Relaxed structures: Aea2 Si2CN4(100) on Fm-3m SrSe(100)

3 cells of Si2CN4(100) on 5 of SrSe(100), with [013] along [01-3]; the film is strained by +0.3% and −3.6% in the plane and +0.4% along its normal. The learned potential PET-MAD placed the film on the substrate, for up to three pairs of terminations. DFT then relaxed up to 6 Å on each side of the interface, with the rest of the substrate held and the rest of the film rigid, and the same atoms of each slab alone.

The strained slab of Aea2 Si2CN4(100) alone (21 C, 84 N and 42 Si atoms), relaxed in r2SCAN+rVV10:
147
Lattice="4.4203 8.8405 0 -8.8405 4.4203 0 0 0 30.72" pbc="T T F"
N -7.606 4.783 6.525
N -0.239 4.783 6.525
N -1.713 9.203 6.525
N -5.072 3.023 7.017
C -3.866 3.215 7.004
N -2.706 3.484 6.974
Si -7.738 6.3 7.033
Si -0.371 6.3 7.033
N -6.546 7.444 7.017
N 0.821 7.444 7.017
C -5.34 7.636 7.003
C 2.027 7.636 7.003
N -4.179 7.905 6.974
N 3.188 7.905 6.974
Si -1.844 10.72 7.033
Si -1.123 3.815 7.55
Si -2.596 8.235 7.55
Si -4.07 12.655 7.55
N -0.316 2.333 7.846
N -1.79 6.754 7.846
N -3.263 11.174 7.846
N -8.672 4.441 9.185
N -1.305 4.441 9.185
N -2.778 8.862 9.185
Si -0.685 1.487 9.319
Si -2.159 5.907 9.319
Si -3.632 10.327 9.319
N -2.357 1.278 9.504
N -3.83 5.698 9.504
N -5.303 10.118 9.504
C -4.923 5.269 9.79
C 2.444 5.268 9.79
C 0.971 9.689 9.79
N -6.037 4.895 10.056
N 1.33 4.895 10.055
N -0.144 9.315 10.056
Si -7.514 4.12 10.41
Si -0.147 4.12 10.41
Si -1.62 8.541 10.41
N 0.016 2.433 10.579
N -1.458 6.854 10.579
N -2.931 11.274 10.579
N -8.09 4.638 11.943
N -0.723 4.638 11.943
N -2.196 9.059 11.943
Si 0.559 1.894 12.113
Si -0.914 6.315 12.113
Si -2.388 10.735 12.113
N -6.771 6.961 12.505
N 0.596 6.961 12.505
N -0.877 11.381 12.505
C -4.226 3.062 12.658
C -5.7 7.482 12.658
C 1.667 7.482 12.658
N -3.164 3.63 12.782
N 2.729 8.05 12.782
N -4.638 8.05 12.782
Si -1.505 3.692 13.144
Si -2.979 8.113 13.144
Si -4.452 12.533 13.144
N -0.629 2.243 13.306
N -2.103 6.663 13.306
N -3.576 11.083 13.306
N -8.74 4.457 14.685
N -1.373 4.457 14.685
N -2.846 8.877 14.685
Si -0.773 1.486 14.852
Si -2.247 5.907 14.852
Si -3.72 10.327 14.852
N -2.432 1.423 15.218
N -3.906 5.843 15.218
N -5.379 10.264 15.218
C -4.963 5.275 15.346
C 2.404 5.275 15.346
C 0.93 9.695 15.346
N -6.037 4.768 15.501
N 1.331 4.768 15.501
N -0.143 9.188 15.501
Si -7.548 4.11 15.877
Si -0.18 4.11 15.877
Si -1.654 8.531 15.877
N 0.006 2.434 16.053
N -1.467 6.855 16.053
N -2.941 11.275 16.053
N -8.09 4.638 17.414
N -0.723 4.638 17.414
N -2.196 9.059 17.414
Si 0.559 1.894 17.585
Si -0.914 6.315 17.585
Si -2.388 10.735 17.585
N -6.771 6.961 17.977
N 0.596 6.961 17.977
N -0.877 11.381 17.977
C -4.226 3.062 18.13
C -5.7 7.482 18.13
C 1.667 7.482 18.13
N -3.164 3.63 18.254
N 2.729 8.05 18.254
N -4.638 8.05 18.254
Si -1.505 3.692 18.615
Si -2.979 8.113 18.615
Si -4.452 12.533 18.615
N -0.629 2.243 18.778
N -2.103 6.663 18.778
N -3.576 11.083 18.778
N -8.717 4.46 20.15
N -1.35 4.46 20.15
N -2.823 8.88 20.15
Si -0.76 1.485 20.321
Si -2.234 5.906 20.321
Si -3.707 10.326 20.321
N -2.41 1.273 20.69
N -3.883 5.693 20.69
N -5.356 10.113 20.69
C -4.987 5.278 20.931
C 2.38 5.278 20.931
C 0.907 9.698 20.931
N -6.112 4.939 21.194
N 1.255 4.939 21.194
N -0.218 9.359 21.194
Si -7.58 4.125 21.4
Si -0.213 4.125 21.4
Si -1.686 8.545 21.4
N -0.009 2.441 21.533
N -1.482 6.861 21.533
N -2.955 11.282 21.533
N -8.354 4.592 22.884
N -0.987 4.592 22.884
N -2.461 9.013 22.884
Si 0.228 1.838 23.172
Si -1.246 6.258 23.172
Si -2.719 10.678 23.172
C -4.577 2.998 23.689
Si -1.861 3.37 23.67
N -3.505 3.586 23.657
N -7.136 6.94 23.722
N 0.232 6.94 23.722
C -6.05 7.418 23.689
C 1.317 7.418 23.689
Si -3.335 7.791 23.67
N -4.979 8.007 23.657
N 2.388 8.007 23.657
N -1.242 11.36 23.722
Si -4.808 12.211 23.67
N -1.065 2.077 24.192
N -2.538 6.497 24.192
N -4.012 10.918 24.192
